Relaxed structures from a DFT study of interstitial H in amorphous In-Ga-Zn oxide (In:Ga:Zn = 2:1:1)

They can include metastable forms and reference structures, such as a clean host or a free molecule. Learned potentials proposed many of the starting structures, and made any amorphous part.

A periodic cell (Ga18In36O99Zn18), relaxed in r2SCAN:
171
Lattice="13.1053 0 0 0 13.1053 0 0 0 13.1053" pbc="T T T"
O 4.976 11.291 0.096
In 10.966 4.717 0.242
O 2.218 5.457 0.244
O 2.179 2.102 0.288
Zn 11.58 11.355 0.338
In 2.924 10.905 0.407
O 6.445 0.521 0.534
O 12.392 1.013 0.484
O 8.87 4.348 0.6
O 10.152 7.009 0.56
Ga 8.886 9.81 0.649
In 8.472 12.99 0.556
Ga 1.069 0.635 0.698
In 4.282 5.607 0.827
In 8.035 6.405 0.882
O 7.525 8.509 0.936
In 5.734 2.407 1.152
In 0.942 6.901 1.212
O 1.798 9.297 1.164
O 10.248 12.354 1.397
O 12.476 5.504 1.53
O 4.807 8.732 1.598
O 6.166 5.87 1.792
In 10.941 1.307 1.939
O 8.855 1.491 1.965
O 12.529 11.199 1.986
In 5.374 12.239 2.05
In 2.619 2.559 2.329
O 10.868 3.42 2.28
O 12.647 8.14 2.319
Ga 0.391 9.74 2.271
O 9.721 9.69 2.33
O 4.412 1.276 2.353
O 3.528 11.242 2.442
O 1.537 0.431 2.485
O 3.896 4.261 2.53
In 10.609 7.75 2.47
O 6.943 10.916 2.523
O 2.551 6.977 2.572
O 6.871 3.111 2.692
In 8.878 3.864 2.764
O 9.145 6.064 2.827
In 6.456 8.931 2.875
In 3.17 8.952 2.891
O 0.642 2.965 2.951
In 10.81 11.375 3.242
In 12.427 4.444 3.312
Zn 7.722 1.358 3.509
In 5.869 4.766 3.587
Zn 2.287 12.086 3.69
O 6.308 0.156 3.774
O 11.565 0.539 3.781
Zn 2.98 5.565 3.758
O 1.462 9.997 3.833
In 0.405 1.229 4.155
Zn 7.55 11.689 4.218
Ga 4.685 1.227 4.279
O 6.799 7.585 4.364
O 4.638 9.111 4.364
O 2.869 2.132 4.453
O 10.333 7.934 4.574
O 9.362 12.04 4.561
O 7.741 4.656 4.671
O 4.609 5.804 4.803
In 8.553 6.632 4.807
O 8.909 2.129 4.867
O 3.925 12.711 4.897
O 11.939 10.568 4.992
O 1.698 5.001 5.086
O 11.497 4.952 5.082
Zn 10.098 0.639 5.153
Ga 0.364 9.48 5.242
O 5.545 2.575 5.273
O 0.298 7.651 5.342
Zn 4.732 10.872 5.337
O 1.14 12.692 5.264
Ga 4.96 7.524 5.366
O 6.614 10.629 5.536
Ga 2.055 3.264 5.663
Zn 10.447 9.551 5.697
O 0.281 2.61 5.796
O 2.999 7.691 6.04
In 7.519 3.091 6.087
In 11.568 6.882 6.075
Ga 1.593 6.473 6.259
O 9.48 6.573 6.673
In 12.24 3.997 6.829
In 12.842 12.145 6.771
In 2.869 12.823 6.759
O 11.032 0.314 6.853
O 0.799 10.235 6.891
O 3.625 10.899 6.896
O 5.753 7.332 6.996
O 9.279 10.187 7.019
Zn 4.824 2.348 7.108
Ga 7.471 10.605 7.094
O 2.869 2.861 7.225
O 0.015 5.815 7.314
O 11.261 8.525 7.355
In 2.636 9.188 7.441
O 6.898 1.977 7.736
O 7.522 4.63 7.724
O 7.822 12.29 7.726
Zn 5.692 5.643 7.807
O 1.178 0.268 7.893
O 4.492 0.541 7.959
O 2.578 5.57 7.997
Ga 9.051 5.553 8.107
In 9.865 12.057 8.207
Zn 11.156 1.599 8.283
O 10.536 4.435 8.323
O 1.086 8.008 8.309
Zn 6.412 0.224 8.426
O 5.016 3.939 8.435
Zn 5.585 8.457 8.537
O 11.876 11.367 8.497
O 12.577 2.8 8.612
In 9.508 8.722 8.621
O 7.172 9.524 8.572
In 12.668 9.384 8.669
Ga 3.161 3.973 8.777
Ga 0.913 1.67 9.05
Ga 1.224 6.329 8.978
Zn 6.763 3.339 9.111
O 3.88 9.084 9.112
O 8.606 6.933 9.334
O 10.01 0.772 9.506
Zn 3.564 0.607 9.657
O 5.614 6.654 9.667
O 2.449 2.409 9.777
O 9.325 10.673 9.765
O 2.691 11.999 9.982
In 11.646 4.361 10.134
O 0.456 5.148 10.147
O 11.151 8.699 10.117
Ga 3.748 10.518 10.218
O 0.709 9.903 10.43
O 5.406 11.251 10.426
O 7.201 13.099 10.399
O 0.143 0.837 10.494
In 7.414 10.697 10.497
Ga 8.566 1.208 10.595
O 7.891 2.932 10.569
O 3.398 4.669 10.636
Ga 7.215 7.045 10.602
O 2.346 7.087 10.559
Ga 4.105 6.416 10.743
In 0.751 11.965 10.828
Zn 10.795 10.515 10.951
O 4.464 1.234 11.232
O 6.881 8.762 11.237
Ga 1.619 8.608 11.383
O 10.977 5.769 11.49
Zn 1.523 5.489 11.648
O 11.847 11.958 11.645
In 11.501 1.048 11.655
In 3.332 2.867 11.821
O 11.341 3.147 11.781
O 3.178 9.612 11.806
In 5.616 12.799 11.85
Zn 8.145 4.108 11.969
O 7.558 5.921 11.954
In 11.296 7.748 12.021
O 9.444 0.957 12.178
O 4.693 6.981 12.373
O 0.327 7.678 12.377
O 10.515 9.671 12.746
O 8.038 11.128 12.689
In 5.556 8.898 12.836
O 1.539 12.26 12.807
O 4.888 3.709 12.971
